Relaxed structures: Cmc21 K2Se3(100) on Fd-3m Si(110)

1 cell of K2Se3(100) on 4 of Si(110), with [001] along [1-10]; the film is strained by +4.8% and +1.4% in the plane and −1.4% along its normal. The learned potential PET-MAD placed the film on the substrate, for up to three pairs of terminations. DFT then relaxed up to 6 Å on each side of the interface, with the rest of the substrate held and the rest of the film rigid, and the same atoms of each slab alone.

The interface (8 H, 24 K, 36 Se and 96 Si atoms), relaxed in r2SCAN+rVV10:
164
Lattice="7.6806 0 0 0 10.862 0 0 0 60.48" pbc="T T F"
H 0.008 2.223 7.317
H 3.848 2.223 7.317
H 1.932 4.58 7.317
H 5.772 4.58 7.317
H 0.008 7.654 7.317
H 3.848 7.654 7.317
H 1.932 10.011 7.317
H 5.772 10.011 7.317
Si 1.927 0.02 8.533
Si 5.768 0.02 8.533
Si 0.008 1.355 8.534
Si 3.849 1.355 8.534
Si 1.927 5.451 8.533
Si 5.768 5.451 8.533
Si 0.008 6.786 8.534
Si 3.849 6.786 8.534
Si 0.006 2.723 10.434
Si 3.846 2.723 10.434
Si 1.927 4.077 10.432
Si 5.767 4.077 10.432
Si 0.006 8.154 10.434
Si 3.846 8.154 10.434
Si 1.927 9.508 10.432
Si 5.767 9.508 10.432
Si 1.922 0.004 12.347
Si 5.763 0.004 12.347
Si 0.004 1.359 12.346
Si 3.844 1.359 12.346
Si 1.922 5.435 12.347
Si 5.763 5.435 12.347
Si 0.004 6.79 12.346
Si 3.844 6.79 12.346
Si 0 2.716 14.261
Si 3.84 2.716 14.261
Si 1.92 4.073 14.261
Si 5.76 4.073 14.261
Si 0 8.146 14.261
Si 3.84 8.146 14.261
Si 1.92 9.504 14.261
Si 5.76 9.504 14.261
Si 1.92 0 16.181
Si 5.76 0 16.181
Si 0 1.358 16.181
Si 3.84 1.358 16.181
Si 1.92 5.431 16.181
Si 5.76 5.431 16.181
Si 0 6.789 16.181
Si 3.84 6.789 16.181
Si 0 2.716 18.101
Si 3.84 2.716 18.101
Si 1.92 4.073 18.101
Si 5.76 4.073 18.101
Si 0 8.146 18.101
Si 3.84 8.146 18.101
Si 1.92 9.504 18.101
Si 5.76 9.504 18.101
Si 1.92 0 20.021
Si 5.76 0 20.021
Si 0 1.358 20.021
Si 3.84 1.358 20.021
Si 1.92 5.431 20.021
Si 5.76 5.431 20.021
Si 0 6.789 20.021
Si 3.84 6.789 20.021
Si 0 2.716 21.941
Si 3.84 2.716 21.941
Si 1.92 4.073 21.941
Si 5.76 4.073 21.941
Si 0 8.146 21.941
Si 3.84 8.146 21.941
Si 1.92 9.504 21.941
Si 5.76 9.504 21.941
Si 1.92 0 23.861
Si 5.76 0 23.861
Si 0 1.358 23.861
Si 3.84 1.358 23.861
Si 1.92 5.431 23.861
Si 5.76 5.431 23.861
Si 0 6.789 23.861
Si 3.84 6.789 23.861
Si 7.654 2.833 25.678
Si 1.965 9.404 25.689
Si 3.845 2.707 25.829
Si 1.941 4.092 25.796
Si 5.72 4.146 25.837
Si 7.672 8.152 25.761
Si 5.749 9.507 25.807
Si 3.882 8.057 25.866
Si 0.039 1.36 27.429
Si 1.874 10.834 27.485
Si 5.799 0.062 27.71
Si 3.797 1.278 27.743
Si 1.862 5.448 27.726
Si 0.03 6.884 27.72
Si 5.843 5.478 27.817
Si 3.807 6.746 27.908
Si 0.294 2.408 29.446
Si 3.873 2.93 29.41
Si 5.841 9.324 29.398
Si 1.524 9.634 29.41
Si 6.017 3.766 29.452
Si 3.661 8.549 29.464
Si 1.876 4.097 29.651
Si 7.663 7.906 29.818
Se 0.912 0.602 30.885
Se 4.849 3.572 31.461
Se 4.694 9.304 31.471
Se 1.437 5.217 31.695
K 4.117 6.533 32.995
K 3.508 0.91 33.082
K 7.288 2.674 33.096
K 7.558 8.71 33.231
Se 2.353 4.003 33.602
Se 2.684 9.005 34.733
Se 6.307 0.313 34.753
Se 6.593 5.571 34.768
K 3.796 0.961 36.597
K 7.644 2.867 36.596
Se 5.102 5.091 36.595
K 1.663 6.281 36.596
K 5.509 8.411 36.595
Se 1.251 9.599 36.6
Se 6.508 0.177 38.482
Se 2.65 3.653 38.48
Se 6.497 5.612 38.474
Se 2.664 9.079 38.466
K 1.663 0.85 40.354
K 5.509 2.98 40.354
Se 1.251 4.168 40.359
K 3.796 6.392 40.356
K 7.644 8.298 40.354
Se 5.102 10.522 40.354
Se 6.497 0.181 42.233
Se 2.664 3.648 42.225
Se 6.508 5.608 42.24
Se 2.65 9.084 42.239
K 3.796 0.961 44.114
K 7.644 2.867 44.113
Se 5.102 5.091 44.112
K 1.663 6.281 44.113
K 5.509 8.411 44.112
Se 1.251 9.599 44.117
Se 6.508 0.177 45.999
Se 2.65 3.653 45.997
Se 6.497 5.612 45.991
Se 2.664 9.079 45.983
K 1.663 0.85 47.871
K 5.509 2.98 47.871
Se 1.251 4.168 47.875
K 3.796 6.392 47.872
K 7.644 8.298 47.871
Se 5.102 10.522 47.871
Se 6.496 5.616 49.673
Se 2.645 9.081 49.676
Se 6.515 0.148 49.768
Se 2.68 3.686 49.763
K 3.812 0.964 51.422
K 7.653 2.875 51.412
Se 5.297 5.031 51.66
Se 1.463 9.661 51.672
K 1.954 6.42 51.817
K 5.807 8.271 51.828
Se 6.846 5.358 53.397
Se 3.023 9.333 53.401

The strained slab of Cmc21 K2Se3(100) alone (24 K and 36 Se atoms), relaxed in r2SCAN+rVV10:
60
Lattice="7.6806 0 0 0 10.862 0 0 0 35.84" pbc="T T F"
Se 3.009 3.773 6.782
Se 6.845 10.711 6.785
K 1.963 0.901 8.338
K 5.807 2.721 8.337
Se 1.47 4.125 8.519
Se 5.308 10.359 8.525
K 3.842 6.264 8.749
K 0.001 8.221 8.747
Se 6.565 5.474 10.406
Se 2.717 9.01 10.409
Se 6.531 0.097 10.495
Se 2.692 3.524 10.49
K 3.813 0.855 12.284
K 7.661 2.761 12.283
Se 5.119 4.985 12.282
K 1.68 6.174 12.282
K 5.527 8.304 12.282
Se 1.268 9.493 12.287
Se 6.525 0.071 14.168
Se 2.667 3.547 14.167
Se 6.514 5.506 14.161
Se 2.681 8.973 14.153
K 1.68 0.743 16.041
K 5.527 2.873 16.04
Se 1.268 4.062 16.045
K 3.813 6.285 16.042
K 7.661 8.192 16.041
Se 5.119 10.416 16.04
Se 6.514 0.075 17.919
Se 2.681 3.542 17.911
Se 6.525 5.502 17.927
Se 2.667 8.978 17.925
K 3.813 0.855 19.8
K 7.661 2.761 19.799
Se 5.119 4.985 19.799
K 1.68 6.174 19.799
K 5.527 8.304 19.799
Se 1.268 9.493 19.803
Se 6.525 0.071 21.685
Se 2.667 3.547 21.684
Se 6.514 5.506 21.678
Se 2.681 8.973 21.67
K 1.68 0.743 23.558
K 5.527 2.873 23.557
Se 1.268 4.062 23.562
K 3.813 6.285 23.559
K 7.661 8.192 23.558
Se 5.119 10.416 23.557
Se 2.697 3.579 25.449
Se 6.513 5.51 25.359
Se 2.662 8.975 25.362
Se 6.532 0.042 25.455
K 3.829 0.857 27.108
K 7.67 2.769 27.099
Se 5.314 4.925 27.346
Se 1.48 9.555 27.358
K 1.971 6.314 27.503
K 5.824 8.165 27.514
Se 6.863 5.252 29.084
Se 3.04 9.227 29.088
